Relaxed structures: F-43m ZnS(100) on Pnma Sr2Ge(001)

6 cells of ZnS(100) on 2 of Sr2Ge(001), with [010] along [010]; the film is strained by +0.7% and −4.3% in the plane and +2.3% along its normal. The learned potential PET-MAD placed the film on the substrate, for up to three pairs of terminations. DFT then relaxed up to 6 Å on each side of the interface, with the rest of the substrate held and the rest of the film rigid, and the same atoms of each slab alone.

The interface (20 Ge, 42 S, 40 Sr and 42 Zn atoms), relaxed in r2SCAN+rVV10:
144
Lattice="5.1402 0 0 0 16.2206 0 0 0 56" pbc="T T F"
Sr 3.856 3.68 7.38
Sr 3.856 11.79 7.38
Sr 1.278 7.034 8.022
Sr 1.278 15.145 8.022
Ge 1.282 2.035 8.178
Ge 1.282 10.145 8.178
Sr 3.851 1.112 9.779
Ge 3.847 6.03 9.818
Sr 3.851 9.222 9.779
Ge 3.847 14.14 9.818
Sr 1.282 3.962 10.628
Sr 1.282 12.072 10.628
Sr 1.285 7.96 12.068
Sr 1.285 16.07 12.068
Ge 3.855 2.056 12.77
Ge 3.855 10.167 12.77
Sr 3.855 5.287 12.992
Sr 3.855 13.398 12.992
Sr 1.285 2.823 14.497
Sr 1.285 10.933 14.497
Ge 1.285 6.054 14.719
Ge 1.285 14.164 14.719
Sr 3.855 0.151 15.421
Sr 3.855 8.261 15.421
Sr 3.855 4.206 16.853
Sr 3.855 12.316 16.853
Ge 1.285 1.999 17.555
Ge 1.285 10.109 17.555
Sr 1.285 6.878 17.776
Sr 1.285 14.988 17.776
Sr 3.855 1.232 19.282
Sr 3.855 9.343 19.282
Ge 3.855 6.111 19.503
Ge 3.855 14.222 19.503
Sr 1.285 3.904 20.206
Sr 1.285 12.015 20.206
Sr 1.285 7.96 21.637
Sr 1.285 16.07 21.637
Ge 3.855 2.056 22.34
Ge 3.855 10.167 22.34
Sr 3.855 5.287 22.561
Sr 3.855 13.398 22.561
Sr 1.285 2.823 24.066
Sr 1.285 10.933 24.066
Ge 1.285 6.054 24.288
Ge 1.285 14.164 24.288
Sr 3.794 0.154 25.042
Sr 3.859 8.208 25.005
Sr 3.888 3.978 26.382
Sr 3.904 12.186 26.432
Ge 1.293 1.977 27.181
Sr 1.36 6.945 27.208
Ge 1.51 10.165 27.215
Sr 1.142 15.066 27.315
Ge 3.918 5.996 28.565
Ge 3.588 14.35 28.83
Sr 4.281 9.094 29.133
Sr 3.893 1.283 29.374
Sr 1.313 4.274 29.77
Sr 2.109 11.662 29.974
Zn 1.747 14.984 30.521
Zn 3.864 6.576 30.849
Zn 4.621 13.363 30.798
S 0.349 0.203 31.716
S 2.972 2.89 31.724
S 2.745 8.478 31.717
S 0.009 11.197 31.747
S 0.325 5.625 32.112
S 2.771 13.719 32.2
Zn 1.619 1.635 33.09
Zn 4.011 9.667 33.22
Zn 4.077 4.199 33.27
Zn 1.588 7.102 33.286
Zn 4.221 15.257 33.292
Zn 1.383 12.302 33.408
S 2.832 0.298 34.611
S 0.308 2.894 34.604
S 2.837 5.662 34.631
S 0.229 8.414 34.614
S 2.791 11.015 34.661
S 0.218 13.787 34.693
Zn 4.128 1.622 35.998
Zn 1.529 4.304 35.978
Zn 4.116 7 35.993
Zn 1.511 9.686 36.04
Zn 4.074 12.404 36.022
Zn 1.577 15.152 36
S 0.252 0.251 37.38
S 2.822 2.954 37.38
S 0.252 5.658 37.38
S 2.822 8.361 37.38
S 0.252 11.065 37.38
S 2.822 13.768 37.38
Zn 1.537 1.603 38.754
Zn 4.107 4.306 38.754
Zn 1.537 7.01 38.754
Zn 4.107 9.713 38.754
Zn 1.537 12.416 38.754
Zn 4.107 15.12 38.754
S 2.822 0.251 40.127
S 0.252 2.954 40.127
S 2.822 5.658 40.127
S 0.252 8.361 40.127
S 2.822 11.065 40.127
S 0.252 13.768 40.127
Zn 4.107 1.603 41.501
Zn 1.537 4.306 41.501
Zn 4.107 7.01 41.501
Zn 1.537 9.713 41.501
Zn 4.107 12.416 41.501
Zn 1.537 15.12 41.501
S 0.252 0.251 42.875
S 2.822 2.954 42.875
S 0.252 5.658 42.875
S 2.822 8.361 42.875
S 0.252 11.065 42.875
S 2.822 13.768 42.875
Zn 1.535 1.604 44.248
Zn 4.105 4.308 44.227
Zn 1.535 7.011 44.248
Zn 4.105 9.715 44.227
Zn 1.535 12.418 44.248
Zn 4.105 15.122 44.227
S 2.835 0.244 45.615
S 0.234 2.963 45.615
S 2.835 5.651 45.615
S 0.234 8.37 45.615
S 2.835 11.057 45.615
S 0.234 13.776 45.615
Zn 4.103 1.605 47.009
Zn 1.531 4.309 46.979
Zn 4.103 7.012 47.009
Zn 1.531 9.716 46.979
Zn 4.103 12.419 47.009
Zn 1.531 15.123 46.979
S 0.426 0.412 48.414
S 2.644 2.802 48.411
S 0.426 5.818 48.414
S 2.644 8.209 48.411
S 0.426 11.225 48.414
S 2.644 13.616 48.411
Zn 4.106 4.309 48.638
Zn 4.106 9.716 48.638
Zn 4.106 15.123 48.638

The strained slab of F-43m ZnS(100) alone (42 S and 42 Zn atoms), relaxed in r2SCAN+rVV10:
84
Lattice="5.1402 0 0 0 16.2206 0 0 0 30.24" pbc="T T F"
Zn 4.108 1.601 6.61
Zn 4.109 7.009 6.609
Zn 4.107 12.416 6.608
S 0.432 0.091 6.828
S 2.651 3.11 6.834
S 0.431 5.501 6.83
S 2.649 8.519 6.833
S 0.43 10.908 6.829
S 2.647 13.926 6.831
Zn 4.114 4.303 8.234
Zn 4.113 9.71 8.234
Zn 4.113 15.117 8.232
Zn 1.54 1.6 8.264
Zn 1.54 7.008 8.265
Zn 1.539 12.415 8.264
S 2.843 0.255 9.632
S 0.239 2.946 9.634
S 2.842 5.662 9.633
S 0.239 8.354 9.634
S 2.843 11.07 9.632
S 0.239 13.761 9.633
Zn 4.111 1.6 11.014
Zn 1.541 4.305 10.993
Zn 4.111 7.008 11.014
Zn 1.542 9.712 10.993
Zn 4.111 12.415 11.014
Zn 1.541 15.118 10.992
S 0.255 0.248 12.374
S 2.825 2.952 12.374
S 0.255 5.655 12.374
S 2.825 8.359 12.374
S 0.255 11.062 12.374
S 2.825 13.765 12.374
Zn 1.54 1.6 13.748
Zn 4.11 4.303 13.748
Zn 1.54 7.007 13.748
Zn 4.11 9.71 13.748
Zn 1.54 12.414 13.748
Zn 4.11 15.117 13.748
S 2.825 0.248 15.121
S 0.255 2.952 15.121
S 2.825 5.655 15.121
S 0.255 8.359 15.121
S 2.825 11.062 15.121
S 0.255 13.765 15.121
Zn 4.11 1.6 16.495
Zn 1.54 4.303 16.495
Zn 4.11 7.007 16.495
Zn 1.54 9.71 16.495
Zn 4.11 12.414 16.495
Zn 1.54 15.117 16.495
S 0.255 0.248 17.868
S 2.825 2.952 17.868
S 0.255 5.655 17.868
S 2.825 8.359 17.868
S 0.255 11.062 17.868
S 2.825 13.765 17.868
Zn 1.538 1.601 19.242
Zn 4.108 4.305 19.221
Zn 1.538 7.008 19.242
Zn 4.108 9.712 19.221
Zn 1.538 12.415 19.242
Zn 4.108 15.119 19.221
S 2.838 0.241 20.609
S 0.236 2.96 20.608
S 2.838 5.648 20.609
S 0.236 8.367 20.608
S 2.838 11.055 20.609
S 0.236 13.774 20.608
Zn 4.105 1.602 22.003
Zn 1.534 4.307 21.973
Zn 4.105 7.009 22.003
Zn 1.534 9.713 21.973
Zn 4.105 12.416 22.003
Zn 1.534 15.12 21.973
S 0.429 0.409 23.408
S 2.647 2.799 23.405
S 0.429 5.816 23.408
S 2.647 8.206 23.405
S 0.429 11.223 23.408
S 2.647 13.613 23.405
Zn 4.109 4.307 23.632
Zn 4.109 9.714 23.632
Zn 4.109 15.12 23.632

The interface (20 Ge, 42 S, 40 Sr and 42 Zn atoms), relaxed in r2SCAN+rVV10:
144
Lattice="5.1402 0 0 0 16.2206 0 0 0 57.6" pbc="T T F"
Sr 3.856 3.68 7.238
Sr 3.856 11.79 7.238
Sr 1.278 7.034 7.88
Sr 1.278 15.145 7.88
Ge 1.282 2.035 8.035
Ge 1.282 10.145 8.035
Sr 3.851 1.112 9.637
Sr 3.851 9.222 9.637
Ge 3.847 6.03 9.675
Ge 3.847 14.14 9.675
Sr 1.282 3.962 10.486
Sr 1.282 12.072 10.486
Sr 1.285 7.96 11.925
Sr 1.285 16.07 11.925
Ge 3.855 2.056 12.628
Ge 3.855 10.167 12.628
Sr 3.855 5.287 12.849
Sr 3.855 13.398 12.849
Sr 1.285 2.823 14.355
Sr 1.285 10.933 14.355
Ge 1.285 6.054 14.576
Ge 1.285 14.164 14.576
Sr 3.855 0.151 15.279
Sr 3.855 8.261 15.279
Sr 3.855 4.206 16.71
Sr 3.855 12.316 16.71
Ge 1.285 1.999 17.412
Ge 1.285 10.109 17.412
Sr 1.285 6.878 17.634
Sr 1.285 14.988 17.634
Sr 3.855 1.232 19.139
Sr 3.855 9.343 19.139
Ge 3.855 6.111 19.361
Ge 3.855 14.222 19.361
Sr 1.285 3.904 20.063
Sr 1.285 12.015 20.063
Sr 1.285 7.96 21.495
Sr 1.285 16.07 21.495
Ge 3.855 2.056 22.197
Ge 3.855 10.167 22.197
Sr 3.855 5.287 22.419
Sr 3.855 13.398 22.419
Sr 1.285 2.823 23.924
Sr 1.285 10.933 23.924
Ge 1.285 6.054 24.146
Ge 1.285 14.164 24.146
Sr 3.852 0.129 24.781
Sr 3.882 8.258 24.853
Sr 3.87 4.121 26.24
Sr 3.824 12.085 26.464
Ge 1.346 1.97 26.903
Ge 1.219 10.045 27.067
Sr 1.328 6.864 27.182
Sr 1.291 14.988 27.173
Sr 3.935 1.117 28.563
Ge 3.991 5.744 28.779
Ge 3.839 14.197 28.79
Sr 3.77 9.028 28.933
Sr 1.494 3.856 29.617
Sr 1.152 12.21 29.881
S 3.119 6.717 30.833
S 3.691 11.124 30.797
S 3.727 2.266 31.089
Zn 3.872 14.647 31.081
Zn 0.064 3.549 32.447
Zn 1.863 5.179 32.432
Zn 4.349 7.646 32.515
Zn 2.799 0.915 32.613
Zn 2.668 11.049 32.744
S 3.639 15.129 33.39
S 1.029 12.373 33.48
S 1.008 1.679 33.737
S 1.013 6.968 33.731
S 3.558 4.374 33.88
S 3.719 9.44 33.876
Zn 2.323 13.715 34.875
Zn 4.97 0.157 34.995
Zn 5.02 11.07 35.025
Zn 2.357 2.914 35.164
Zn 4.899 5.651 35.18
Zn 2.241 8.29 35.187
S 3.663 1.491 36.435
S 3.621 12.392 36.358
S 1.088 15.028 36.378
S 1.044 4.265 36.503
S 3.592 6.983 36.519
S 1.027 9.705 36.489
Zn 2.34 0.2 37.821
Zn 4.91 2.903 37.821
Zn 2.34 5.606 37.821
Zn 4.91 8.31 37.821
Zn 2.34 11.013 37.821
Zn 4.91 13.717 37.821
S 1.054 1.551 39.194
S 3.625 4.255 39.194
S 1.054 6.958 39.194
S 3.625 9.662 39.194
S 1.054 12.365 39.194
S 3.625 15.069 39.194
Zn 4.91 0.2 40.568
Zn 2.34 2.903 40.568
Zn 4.91 5.606 40.568
Zn 2.34 8.31 40.568
Zn 4.91 11.013 40.568
Zn 2.34 13.717 40.568
S 3.625 1.551 41.941
S 1.054 4.255 41.941
S 3.625 6.958 41.941
S 1.054 9.662 41.941
S 3.625 12.365 41.941
S 1.054 15.069 41.941
Zn 2.34 0.2 43.315
Zn 4.91 2.903 43.315
Zn 2.34 5.606 43.315
Zn 4.91 8.31 43.315
Zn 2.34 11.013 43.315
Zn 4.91 13.717 43.315
S 1.054 1.551 44.673
S 3.624 4.254 44.698
S 1.054 6.958 44.673
S 3.624 9.661 44.698
S 1.054 12.365 44.673
S 3.624 15.068 44.698
Zn 4.918 0.221 46.058
Zn 2.324 2.884 46.059
Zn 4.918 5.628 46.058
Zn 2.324 8.291 46.059
Zn 4.918 11.035 46.058
Zn 2.324 13.698 46.059
S 1.052 4.257 47.422
S 1.052 9.664 47.422
S 1.052 15.071 47.422
S 3.624 1.554 47.46
S 3.624 6.961 47.46
S 3.624 12.368 47.46
Zn 4.603 3.215 48.745
Zn 2.643 5.306 48.741
Zn 4.603 8.621 48.745
Zn 2.643 10.712 48.741
Zn 4.603 14.028 48.745
Zn 2.643 16.119 48.741
S 3.615 4.255 50.364
S 3.615 9.662 50.364
S 3.615 15.069 50.364

The strained slab of F-43m ZnS(100) alone (42 S and 42 Zn atoms), relaxed in r2SCAN+rVV10:
84
Lattice="5.1402 0 0 0 16.2206 0 0 0 33.6" pbc="T T F"
S 3.62 1.558 6.985
S 3.62 6.965 6.985
S 3.62 12.372 6.986
Zn 2.652 0.516 8.62
Zn 4.601 2.587 8.621
Zn 2.652 5.923 8.62
Zn 4.601 7.994 8.621
Zn 2.652 11.33 8.62
Zn 4.601 13.4 8.621
S 3.625 4.256 9.908
S 3.625 9.663 9.908
S 3.625 15.07 9.908
S 1.055 1.551 9.952
S 1.055 6.958 9.952
S 1.055 12.365 9.952
Zn 4.92 0.178 11.313
Zn 2.328 2.928 11.312
Zn 4.92 5.585 11.313
Zn 2.328 8.334 11.312
Zn 4.921 10.992 11.313
Zn 2.328 13.741 11.312
S 3.624 1.553 12.671
S 1.054 4.256 12.693
S 3.624 6.96 12.671
S 1.054 9.662 12.693
S 3.624 12.367 12.671
S 1.054 15.069 12.693
Zn 2.339 0.201 14.052
Zn 4.909 2.904 14.052
Zn 2.339 5.608 14.052
Zn 4.909 8.311 14.052
Zn 2.339 11.014 14.052
Zn 4.909 13.718 14.052
S 1.054 1.553 15.426
S 3.624 4.256 15.426
S 1.054 6.959 15.426
S 3.624 9.663 15.426
S 1.054 12.366 15.426
S 3.624 15.07 15.426
Zn 4.909 0.201 16.799
Zn 2.339 2.904 16.799
Zn 4.909 5.608 16.799
Zn 2.339 8.311 16.799
Zn 4.909 11.014 16.799
Zn 2.339 13.718 16.799
S 3.624 1.553 18.173
S 1.054 4.256 18.173
S 3.624 6.959 18.173
S 1.054 9.663 18.173
S 3.624 12.366 18.173
S 1.054 15.07 18.173
Zn 2.339 0.201 19.547
Zn 4.909 2.904 19.547
Zn 2.339 5.608 19.547
Zn 4.909 8.311 19.547
Zn 2.339 11.014 19.547
Zn 4.909 13.718 19.547
S 1.053 1.552 20.905
S 3.623 4.255 20.93
S 1.053 6.959 20.905
S 3.623 9.662 20.93
S 1.053 12.366 20.905
S 3.623 15.069 20.93
Zn 4.917 0.222 22.29
Zn 2.323 2.885 22.291
Zn 4.917 5.629 22.29
Zn 2.323 8.292 22.291
Zn 4.917 11.036 22.29
Zn 2.323 13.699 22.291
S 3.624 1.555 23.692
S 1.051 4.258 23.654
S 3.624 6.962 23.692
S 1.051 9.665 23.654
S 3.624 12.369 23.692
S 1.051 15.072 23.654
Zn 4.602 3.216 24.977
Zn 2.642 5.307 24.973
Zn 4.602 8.623 24.977
Zn 2.642 10.713 24.973
Zn 4.602 14.03 24.977
Zn 2.642 16.12 24.973
S 3.614 4.256 26.596
S 3.614 9.663 26.596
S 3.614 15.07 26.596
